Relaxed crystal structures

Mg2TaN3 (Cmc21), relaxed in PBE0:
{"group": "Cmc2_1", "cell": {"a": 10.127, "b": 5.939, "c": 5.253}, "sites": [["Mg", "8b", 0.1697, 0.1613, 0], ["Ta", "4a", 0, 0.3316, 0.4994], ["N", "4a", 0, 0.3509, 0.8757], ["N", "8b", 0.1555, 0.1761, 0.4]]}
